Relaxed crystal structures

La3GdO4Cl4 (Pmm2), relaxed in r2SCAN:
{"group": "Pmm2", "cell": {"a": 4.074, "b": 8.146, "c": 6.911}, "sites": [["La", "1a", 0, 0, 0], ["La", "2h", 0.5, 0.2521, 0.3539], ["Gd", "1b", 0, 0.5, 0.0157], ["O", "1c", 0.5, 0, 0.1777], ["O", "1d", 0.5, 0.5, 0.1731], ["O", "2g", 0, 0.256, 0.1757], ["Cl", "1a", 0, 0, 0.5461], ["Cl", "1b", 0, 0.5, 0.553], ["Cl", "2h", 0.5, 0.2553, 0.8123]]}

LaOCl (R-3m), relaxed in r2SCAN:
{"group": "R-3m", "cell": {"a": 4.086, "c": 29.215}, "sites": [["La", "6c", 0, 0, 0.1149], ["O", "6c", 0, 0, 0.1965], ["Cl", "6c", 0, 0, 0.388]]}

LaGdCl6 (R3), relaxed in r2SCAN:
{"group": "R3", "cell": {"a": 7.272, "c": 18.578}, "sites": [["La", "3a", 0, 0, 0.3333], ["Gd", "3a", 0, 0, 0.6675], ["Cl", "9b", 0.3774, 0.0124, 0.0811], ["Cl", "9b", 0.6328, 0.0134, 0.9191]]}

La2OCl4 (P21/m), relaxed in r2SCAN:
{"group": "P2_1/m", "cell": {"a": 11.024, "b": 4.219, "c": 7.464, "beta": 107.52}, "sites": [["La", "2e", 0.9057, 0.25, 0.118], ["La", "2e", 0.2893, 0.25, 0.3612], ["O", "2e", 0.1065, 0.25, 0.0689], ["Cl", "2e", 0.0935, 0.75, 0.3719], ["Cl", "2e", 0.7726, 0.75, 0.2711], ["Cl", "2e", 0.4265, 0.75, 0.6086], ["Cl", "2e", 0.3461, 0.75, 0.1333]]}

La12OCl34 (Pm), relaxed in r2SCAN:
{"group": "Pm", "cell": {"a": 13.002, "b": 8.722, "c": 12.801, "beta": 118.19}, "sites": [["La", "2c", 0.32, 0.2304, 0.015], ["La", "2c", 0.6648, 0.2499, 0.6687], ["La", "2c", 0.0105, 0.2479, 0.3395], ["La", "1a", 0.3483, 0, 0.3081], ["La", "1a", 0.6911, 0, 1.0102], ["La", "1a", 0.0026, 0, 0.6751], ["La", "1b", 0.3451, 0.5, 0.3431], ["La", "1b", 0.6648, 0.5, 0.0148], ["La", "1b", 0.0085, 0.5, 0.6803], ["O", "1a", 0.3179, 0, 0.1036], ["Cl", "1a", 0.5665, 0, 0.7476], ["Cl", "1a", 0.9067, 0, 0.4133], ["Cl", "1a", 0.2583, 0, 0.8296], ["Cl", "1a", 0.6042, 0, 0.4939], ["Cl", "1a", 0.9415, 0, 0.1596], ["Cl", "1a", 0.8364, 0, 0.7742], ["Cl", "1a", 0.1789, 0, 0.4336], ["Cl", "1b", 0.2328, 0.5, 0.084], ["Cl", "1b", 0.5584, 0.5, 0.7515], ["Cl", "1b", 0.9097, 0.5, 0.4165], ["Cl", "1b", 0.2568, 0.5, 0.8331], ["Cl", "1b", 0.6022, 0.5, 0.4996], ["Cl", "1b", 0.9324, 0.5, 0.1639], ["Cl", "1b", 0.5008, 0.5, 0.0977], ["Cl", "1b", 0.8384, 0.5, 0.7729], ["Cl", "1b", 0.1812, 0.5, 0.4378], ["Cl", "2c", 0.7704, 0.2603, 0.9325], ["Cl", "2c", 0.4603, 0.2627, 0.2702], ["Cl", "2c", 0.1082, 0.2489, 0.6024], ["Cl", "2c", 0.7482, 0.2427, 0.1896], ["Cl", "2c", 0.4108, 0.244, 0.5081], ["Cl", "2c", 0.0679, 0.2412, 0.8576], ["Cl", "2c", 0.5023, 0.2138, 0.9357], ["Cl", "2c", 0.1722, 0.2434, 0.2277], ["Cl", "2c", 0.8333, 0.2511, 0.5733]]}

LaCl3 (Cmcm), relaxed in r2SCAN:
{"group": "Cmcm", "cell": {"a": 4.179, "b": 11.568, "c": 8.801}, "sites": [["La", "4c", 0, 0.2461, 0.25], ["Cl", "4c", 0, 0.5794, 0.25], ["Cl", "8f", 0, 0.1459, 0.5641]]}

La12OCl34 (P-1), relaxed in r2SCAN:
{"group": "P-1", "cell": {"a": 8.851, "b": 12.82, "c": 12.851, "alpha": 62.27, "beta": 88.48, "gamma": 89.55}, "sites": [["La", "2i", 0.1053, 0.01, 0.8445], ["La", "2i", 0.1265, 0.6683, 0.5018], ["La", "2i", 0.1273, 0.3341, 0.1597], ["La", "2i", 0.3691, 0.3333, 0.4979], ["La", "2i", 0.3718, 0.669, 0.8395], ["La", "2i", 0.3983, 0.9875, 0.1825], ["O", "1a", 0, 0, 0], ["Cl", "2i", 0.1127, 0.7429, 0.945], ["Cl", "2i", 0.1213, 0.1615, 0.5687], ["Cl", "2i", 0.1209, 0.4094, 0.6014], ["Cl", "2i", 0.1214, 0.7686, 0.6664], ["Cl", "2i", 0.1256, 0.4353, 0.3239], ["Cl", "2i", 0.1281, 0.4933, 0.9044], ["Cl", "2i", 0.1324, 0.0733, 0.2544], ["Cl", "2i", 0.1451, 0.8153, 0.2458], ["Cl", "2i", 0.362, 0.9157, 0.0036], ["Cl", "2i", 0.3628, 0.1856, 0.7625], ["Cl", "2i", 0.3653, 0.927, 0.732], ["Cl", "2i", 0.3722, 0.232, 0.3319], ["Cl", "2i", 0.3749, 0.5071, 0.0944], ["Cl", "2i", 0.3758, 0.5694, 0.6748], ["Cl", "2i", 0.3804, 0.2511, 0.0562], ["Cl", "2i", 0.3799, 0.5918, 0.4005], ["Cl", "2i", 0.3845, 0.843, 0.4353]]}

La12OCl34 (Pm), relaxed in r2SCAN:
{"group": "Pm", "cell": {"a": 12.972, "b": 8.741, "c": 13.056, "beta": 119.63}, "sites": [["La", "2c", 0.32, 0.2165, 0.02], ["La", "2c", 0.6471, 0.2486, 0.6551], ["La", "2c", -0.0145, 0.2486, 0.315], ["La", "1a", 0.321, 0, 0.2961], ["La", "1a", 0.6481, 0, -0.0146], ["La", "1a", -0.0091, 0, 0.657], ["La", "1b", 0.3221, 0.5, 0.3259], ["La", "1b", 0.6422, 0.5, -0.0144], ["La", "1b", 0.967, 0.5, 0.6385], ["O", "1a", 0.2823, 0, 0.0967], ["Cl", "1a", 0.5168, 0, 0.1096], ["Cl", "1a", 0.5445, 0, 0.726], ["Cl", "1a", 0.8873, 0, 0.3956], ["Cl", "1a", 0.2457, 0, 0.8246], ["Cl", "1a", 0.5825, 0, 0.4837], ["Cl", "1a", 0.9109, 0, 0.1407], ["Cl", "1a", 0.8329, 0, 0.7606], ["Cl", "1a", 0.1573, 0, 0.4125], ["Cl", "1b", 0.2216, 0.5, 0.0655], ["Cl", "1b", 0.5418, 0.5, 0.7258], ["Cl", "1b", 0.8786, 0.5, 0.3873], ["Cl", "1b", 0.5846, 0.5, 0.4879], ["Cl", "1b", 0.9132, 0.5, 0.1425], ["Cl", "1b", 0.4783, 0.5, 0.0763], ["Cl", "1b", 0.8244, 0.5, 0.7558], ["Cl", "1b", 0.1575, 0.5, 0.4178], ["Cl", "2c", 0.7491, 0.2517, 0.9125], ["Cl", "2c", 0.4434, 0.2629, 0.267], ["Cl", "2c", 0.0901, 0.2575, 0.5824], ["Cl", "2c", 0.7256, 0.253, 0.1619], ["Cl", "2c", 0.3881, 0.2469, 0.492], ["Cl", "2c", 0.0692, 0.2702, 0.8274], ["Cl", "2c", 0.4687, 0.2459, 0.8889], ["Cl", "2c", 0.1463, 0.2485, 0.2083], ["Cl", "2c", 0.8093, 0.2433, 0.551]]}

La9Gd3OCl34 (Pm), relaxed in r2SCAN:
{"group": "Pm", "cell": {"a": 12.935, "b": 8.679, "c": 12.681, "beta": 118.52}, "sites": [["Gd", "2c", 0.316, 0.2092, 0.018], ["La", "2c", 0.6612, 0.2477, 0.6627], ["La", "2c", 0.0103, 0.2471, 0.3363], ["Gd", "1a", 0.34, 0, 0.2971], ["La", "1a", 0.6634, 0, 0.0105], ["La", "1a", 1.0034, 0, 0.6737], ["La", "1b", 0.3425, 0.5, 0.3363], ["La", "1b", 0.6811, 0.5, 0.0082], ["La", "1b", 0.0136, 0.5, 0.6852], ["O", "1a", 0.287, 0, 0.1005], ["Cl", "1a", 0.5174, 0, 0.1159], ["Cl", "1a", 0.5532, 0, 0.7453], ["Cl", "1a", 0.9036, 0, 0.4103], ["Cl", "1a", 0.2717, 0, 0.8374], ["Cl", "1a", 0.5988, 0, 0.4837], ["Cl", "1a", 0.9264, 0, 0.1551], ["Cl", "1a", 0.8328, 0, 0.7689], ["Cl", "1a", 0.1787, 0, 0.429], ["Cl", "1b", 0.2509, 0.5, 0.0798], ["Cl", "1b", 0.5581, 0.5, 0.7401], ["Cl", "1b", 0.9151, 0.5, 0.4179], ["Cl", "1b", 0.601, 0.5, 0.4915], ["Cl", "1b", 0.942, 0.5, 0.1573], ["Cl", "1b", 0.2557, 0.5, 0.8364], ["Cl", "1b", 0.8393, 0.5, 0.7759], ["Cl", "1b", 0.1838, 0.5, 0.4366], ["Cl", "2c", 0.7644, 0.2439, 0.9282], ["Cl", "2c", 0.4557, 0.2624, 0.2588], ["Cl", "2c", 0.1123, 0.2452, 0.6043], ["Cl", "2c", 0.748, 0.26, 0.1896], ["Cl", "2c", 0.4071, 0.237, 0.4968], ["Cl", "2c", 0.0742, 0.2327, 0.8645], ["Cl", "2c", 0.4937, 0.2795, 0.9387], ["Cl", "2c", 0.171, 0.2378, 0.2196], ["Cl", "2c", 0.8352, 0.2534, 0.5728]]}
